Relaxed structures: P63/mmc Ti2AlC(0001) on F-43m BAs(110)

10 cells of Ti2AlC(0001) on 5 of BAs(110), with [14-50] along [1-11]; the film is strained by +4.8% and −4.5% in the plane and +0.1% along its normal. The learned potential PET-MAD placed the film on the substrate, for up to three pairs of terminations. DFT then relaxed up to 6 Å on each side of the interface, with the rest of the substrate held and the rest of the film rigid, and the same atoms of each slab alone.

The interface (20 Al, 70 As, 70 B, 20 C and 40 Ti atoms), relaxed in r2SCAN+rVV10:
220
Lattice="-6.7606 4.7805 0 -3.3803 -9.5609 0 0 0 50.4" pbc="T T F"
As -3.384 -8.444 7.44
As -6.764 -3.664 7.44
As -3.384 -3.664 7.44
As -6.764 1.116 7.44
As -3.384 1.116 7.44
B -5.073 -7.442 7.967
B -8.454 -2.662 7.967
B -5.073 -2.662 7.967
B -1.693 -2.662 7.967
B -5.073 2.119 7.967
As -8.451 -5.95 9.281
As -5.071 -5.95 9.281
B -6.762 -4.785 9.266
B -3.381 -4.785 9.266
As -8.451 -1.169 9.281
As -5.071 -1.169 9.281
As -1.69 -1.169 9.281
B -6.762 -0.005 9.266
B -3.381 -0.005 9.266
B -0.001 -0.005 9.266
As -3.378 -8.373 10.968
B -5.068 -7.178 10.984
As -6.758 -3.592 10.968
As -3.378 -3.592 10.968
B -8.448 -2.397 10.984
B -5.068 -2.397 10.984
B -1.688 -2.397 10.984
As -6.758 1.188 10.968
As -3.378 1.188 10.968
B -5.068 2.383 10.984
As -5.07 -5.976 12.66
B -6.761 -4.781 12.66
B -3.38 -4.781 12.66
As -8.451 -1.195 12.66
As -5.07 -1.195 12.66
As -1.69 -1.195 12.66
B -6.761 0 12.66
B -3.38 0 12.66
B 0 0 12.66
As -5.07 3.585 12.66
As -3.38 -8.366 14.35
B -5.07 -7.171 14.35
As -6.761 -3.585 14.35
As -3.38 -3.585 14.35
B -8.451 -2.39 14.35
B -5.07 -2.39 14.35
B -1.69 -2.39 14.35
As -6.761 1.195 14.35
As -3.38 1.195 14.35
B -5.07 2.39 14.35
As -5.07 -5.976 16.04
B -6.761 -4.781 16.04
B -3.38 -4.781 16.04
As -8.451 -1.195 16.04
As -5.07 -1.195 16.04
As -1.69 -1.195 16.04
B -6.761 0 16.04
B -3.38 0 16.04
B 0 0 16.04
As -5.07 3.585 16.04
As -3.38 -8.366 17.73
B -5.07 -7.171 17.73
As -6.761 -3.585 17.73
As -3.38 -3.585 17.73
B -8.451 -2.39 17.73
B -5.07 -2.39 17.73
B -1.69 -2.39 17.73
As -6.761 1.195 17.73
As -3.38 1.195 17.73
B -5.07 2.39 17.73
As -5.07 -5.976 19.42
B -6.761 -4.781 19.42
B -3.38 -4.781 19.42
As -8.451 -1.195 19.42
As -5.07 -1.195 19.42
As -1.69 -1.195 19.42
B -6.761 0 19.42
B -3.38 0 19.42
B 0 0 19.42
As -5.07 3.585 19.42
As -3.38 -8.366 21.11
B -5.07 -7.171 21.11
As -6.761 -3.585 21.11
As -3.38 -3.585 21.11
B -8.451 -2.39 21.11
B -5.07 -2.39 21.11
B -1.69 -2.39 21.11
As -6.761 1.195 21.11
As -3.38 1.195 21.11
B -5.07 2.39 21.11
As -5.07 -5.976 22.801
B -6.761 -4.781 22.801
B -3.38 -4.781 22.801
As -8.451 -1.195 22.801
As -5.07 -1.195 22.801
As -1.69 -1.195 22.801
B -6.761 0 22.801
B -3.38 0 22.801
B 0 0 22.801
As -5.07 3.585 22.801
As -3.38 -8.366 24.491
B -5.07 -7.171 24.491
As -6.761 -3.585 24.491
As -3.38 -3.585 24.491
B -8.451 -2.39 24.491
B -5.07 -2.39 24.491
B -1.69 -2.39 24.491
As -6.761 1.195 24.491
As -3.38 1.195 24.491
B -5.07 2.39 24.491
As -8.424 -5.951 26.149
As -5.063 -5.982 26.158
B -10.119 -4.78 26.196
B -6.748 -4.758 26.208
B -3.39 -4.768 26.197
As -8.458 -1.196 26.2
As -5.091 -1.189 26.174
As -1.697 -1.179 26.158
B -6.772 0.007 26.165
B -3.393 -0.018 26.168
B -5.051 -7.27 27.763
B -1.726 -2.369 27.817
As -6.761 1.278 27.795
B -5.033 2.384 27.768
As -3.339 -8.42 27.95
As -3.433 -3.548 27.9
B -8.437 -2.373 27.919
B -5.103 -2.343 27.88
As -3.376 1.16 27.858
As -6.749 -3.587 27.973
As -5.035 -6.117 29.375
B -6.737 0.311 29.518
As -5.016 3.426 29.522
B -3.535 -4.725 29.588
As -1.74 -1.247 29.555
As -5.117 -1.117 29.586
As -8.414 -0.974 29.558
B -10.045 -4.839 29.727
B -6.702 -4.788 29.703
B -3.341 0.15 29.667
Ti -4.506 -8.713 31.598
Ti -2.785 -3.951 31.632
Ti -5.867 -3.039 31.622
Ti -3.473 -1.063 31.638
Ti -4.145 1.767 31.609
Ti -7.121 2.73 31.599
Ti -5.192 -5.746 31.731
Ti -8.237 -4.861 31.684
Ti -6.565 -0.172 31.658
Ti -8.92 -2.072 31.761
C -5.767 -7.445 32.74
C -4.053 -2.695 32.737
C -1.653 -0.766 32.747
C -3.361 -5.534 32.808
C -9.503 -3.659 32.846
C -7.112 -1.768 32.803
C -4.722 0.185 32.755
C -7.746 1.147 32.756
C -5.39 3.061 32.803
C -6.44 -4.569 32.887
Ti -6.99 -6.212 33.944
Ti -2.24 -2.374 33.91
Ti -5.29 -1.431 33.921
Ti -2.916 0.49 33.92
Ti -5.956 1.436 33.916
Ti -6.667 4.297 33.939
Ti -3.977 -7.153 33.952
Ti -4.605 -4.26 33.974
Ti -7.671 -3.334 33.98
Ti -8.329 -0.449 33.958
Al -5.242 -5.942 36.21
Al -8.285 -4.986 36.21
Al -2.876 -4.03 36.21
Al -5.918 -3.074 36.21
Al -8.961 -2.118 36.21
Al -3.552 -1.162 36.21
Al -6.594 -0.205 36.21
Al -1.186 0.751 36.21
Al -4.228 1.707 36.21
Al -7.271 2.663 36.21
Ti -3.98 -7.193 38.464
Ti -7.022 -6.237 38.464
Ti -4.656 -4.325 38.464
Ti -7.698 -3.369 38.464
Ti -2.289 -2.413 38.464
Ti -5.332 -1.456 38.464
Ti -8.374 -0.5 38.464
Ti -2.966 0.456 38.464
Ti -6.008 1.412 38.464
Ti -6.684 4.28 38.464
C -5.778 -7.503 39.611
C -3.411 -5.59 39.611
C -6.454 -4.634 39.611
C -9.496 -3.678 39.611
C -4.087 -2.722 39.611
C -7.13 -1.766 39.611
C -1.721 -0.81 39.611
C -4.763 0.146 39.611
C -7.806 1.102 39.611
C -5.439 3.015 39.611
Ti -5.209 -5.895 40.766
Ti -8.252 -4.939 40.766
Ti -2.843 -3.983 40.766
Ti -5.885 -3.027 40.766
Ti -8.928 -2.071 40.766
Ti -3.519 -1.115 40.766
Ti -6.561 -0.158 40.766
Ti -1.153 0.798 40.766
Ti -4.195 1.754 40.766
Ti -7.237 2.71 40.766
Al -3.933 -7.131 43.001
Al -6.976 -6.175 43.001
Al -4.609 -4.263 43.001
Al -7.652 -3.307 43.001
Al -2.243 -2.351 43.001
Al -5.285 -1.395 43.001
Al -8.328 -0.439 43.001
Al -2.919 0.517 43.001
Al -5.962 1.474 43.001
Al -6.638 4.342 43.001

The strained slab of P63/mmc Ti2AlC(0001) alone (20 Al, 20 C and 40 Ti atoms), relaxed in r2SCAN+rVV10:
80
Lattice="-6.7606 4.7805 0 -3.3803 -9.5609 0 0 0 25.6" pbc="T T F"
Ti -4.474 -8.628 7.117
Ti -5.151 -5.759 7.117
Ti -8.193 -4.803 7.117
Ti -2.784 -3.847 7.117
Ti -5.827 -2.891 7.117
Ti -8.869 -1.935 7.117
Ti -3.46 -0.979 7.117
Ti -6.503 -0.023 7.117
Ti -4.137 1.889 7.117
Ti -7.179 2.845 7.117
C -5.722 -7.368 8.234
C -3.356 -5.456 8.234
C -6.398 -4.5 8.235
C -9.441 -3.544 8.234
C -4.032 -2.588 8.234
C -7.074 -1.632 8.234
C -1.666 -0.676 8.234
C -4.708 0.281 8.234
C -7.751 1.237 8.234
C -5.384 3.149 8.235
Ti -3.921 -7.062 9.409
Ti -6.963 -6.106 9.409
Ti -4.597 -4.194 9.409
Ti -7.639 -3.238 9.409
Ti -2.231 -2.282 9.409
Ti -5.273 -1.326 9.409
Ti -8.315 -0.37 9.409
Ti -2.907 0.587 9.409
Ti -5.949 1.543 9.409
Ti -6.625 4.411 9.409
Al -4.536 -8.712 11.681
Al -5.212 -5.844 11.681
Al -8.254 -4.888 11.681
Al -2.846 -3.932 11.681
Al -5.888 -2.976 11.681
Al -8.93 -2.02 11.681
Al -3.522 -1.064 11.681
Al -6.564 -0.108 11.681
Al -4.198 1.805 11.681
Al -7.24 2.761 11.681
Ti -3.949 -7.095 13.935
Ti -6.992 -6.139 13.935
Ti -4.625 -4.227 13.935
Ti -7.668 -3.271 13.935
Ti -2.259 -2.315 13.935
Ti -5.301 -1.359 13.935
Ti -8.344 -0.403 13.935
Ti -2.935 0.554 13.935
Ti -5.977 1.51 13.935
Ti -6.654 4.378 13.935
C -5.747 -7.405 15.082
C -3.381 -5.492 15.082
C -6.423 -4.536 15.082
C -9.466 -3.58 15.082
C -4.057 -2.624 15.082
C -7.099 -1.668 15.082
C -1.691 -0.712 15.082
C -4.733 0.244 15.082
C -7.775 1.2 15.082
C -5.409 3.112 15.082
Ti -4.503 -8.665 16.237
Ti -5.179 -5.797 16.237
Ti -8.221 -4.841 16.237
Ti -2.813 -3.885 16.237
Ti -5.855 -2.929 16.237
Ti -8.897 -1.973 16.237
Ti -3.489 -1.017 16.237
Ti -6.531 -0.061 16.237
Ti -4.165 1.852 16.237
Ti -7.207 2.808 16.237
Al -3.903 -7.033 18.472
Al -6.945 -6.077 18.472
Al -4.579 -4.165 18.472
Al -7.621 -3.209 18.472
Al -2.213 -2.253 18.472
Al -5.255 -1.297 18.472
Al -8.297 -0.341 18.472
Al -2.889 0.615 18.472
Al -5.931 1.571 18.472
Al -6.607 4.44 18.472
